Relaxed structures: GaAs/In0.25Al0.75As0.25P0.75 on In0.25Al0.75As0.25P0.75(001)

Each layer is strained to the substrate's lattice, and an alloy is one quasirandom cell.

Bulk GaAs, strained in its (001) plane (GaAs), relaxed in r2SCAN+rVV10:
{"group": "I-4m2", "cell": {"a": 3.973, "c": 5.677}, "sites": [["As", "2d", 0, 0.5, 0.75], ["Ga", "2a", 0, 0, 0]]}

A superlattice of the two layers (17 Al, 32 As, 24 Ga, 7 In and 16 P atoms), relaxed in r2SCAN:
96
Lattice="7.9465 0 0 0 7.9465 0 0 0 33.8538" pbc="T T T"
Ga 7.94 3.99 0.742
Ga 7.918 7.936 0.691
Ga 3.973 3.996 0.82
Ga 3.994 7.93 0.761
As 1.966 0.003 2.123
As 1.964 3.976 2.178
As 5.976 3.995 2.192
As 5.974 7.929 2.172
Ga 1.974 1.977 3.566
Ga 5.969 1.985 3.569
Ga 1.973 5.974 3.567
Ga 5.971 5.965 3.604
As 0 1.984 4.993
As 3.971 1.984 4.971
As 0.008 5.965 5.006
As 3.963 5.965 4.982
Ga 0.001 0.003 6.407
Ga 3.971 0.003 6.393
Ga 0.003 3.971 6.406
Ga 3.969 3.972 6.393
As 1.989 0.002 7.809
As 5.956 0 7.805
As 1.989 3.972 7.818
As 5.956 3.973 7.814
Ga 1.988 1.981 9.222
Ga 5.959 1.979 9.222
Ga 1.988 5.965 9.223
Ga 5.959 5.967 9.223
As 0.003 1.973 10.632
As 3.971 1.972 10.631
As 0.001 5.971 10.637
As 3.973 5.972 10.635
Ga -0.001 3.969 12.022
Ga 3.975 3.969 12.015
Ga 0.009 0.002 12.074
Ga 3.967 0.001 12.069
As 1.992 3.97 13.417
As 5.956 3.961 13.418
As 1.991 -0.001 13.512
As 5.958 0.006 13.478
Ga 5.955 5.933 14.837
Ga 1.994 2.03 14.883
Ga 5.955 2.008 14.877
Ga 1.993 5.912 14.878
As 7.925 5.853 16.247
As 3.978 2.08 16.305
As 7.945 2.084 16.278
As 3.998 5.856 16.271
Al 4.04 3.984 17.82
Al 7.889 3.983 17.79
In 0.016 7.928 17.771
In 3.96 7.927 17.814
As 1.976 4.074 19.142
P 5.982 3.967 19.235
P 1.969 7.844 19.325
As 5.982 0.016 19.408
In 1.947 1.99 20.695
Al 6.01 2.064 20.706
Al 6.01 5.892 20.661
Al 1.937 5.961 20.693
As 3.992 5.946 22.04
P 7.927 5.944 22.058
As 4.071 1.997 22.169
P 7.852 1.999 22.178
Al 7.918 4.003 23.438
Al 7.907 7.914 23.44
Al 3.997 4.009 23.502
Al 4.008 7.907 23.504
P 1.971 4.074 24.706
P 1.971 7.848 24.749
P 5.972 3.986 24.815
P 5.973 7.935 24.857
In 1.984 2.018 26.16
Al 5.964 2.01 26.159
Al 1.98 5.926 26.15
Al 5.965 5.938 26.154
P 3.986 5.862 27.461
P 7.934 5.86 27.459
P 4.079 2.075 27.578
P 7.841 2.078 27.574
Al 4.05 4.006 28.94
Al 7.876 4.005 28.925
In 7.937 7.907 28.936
In 3.982 7.906 28.962
As 1.979 4.079 30.252
P 5.977 4.002 30.379
P 1.973 7.847 30.453
As 5.975 7.942 30.594
In 1.948 2.004 31.809
Al 6.007 2.087 31.826
Al 1.937 5.953 31.816
Al 6.007 5.879 31.853
P 0.006 5.933 33.209
As 3.964 5.932 33.202
As 4.068 2.019 33.282
P 7.854 2.019 33.282
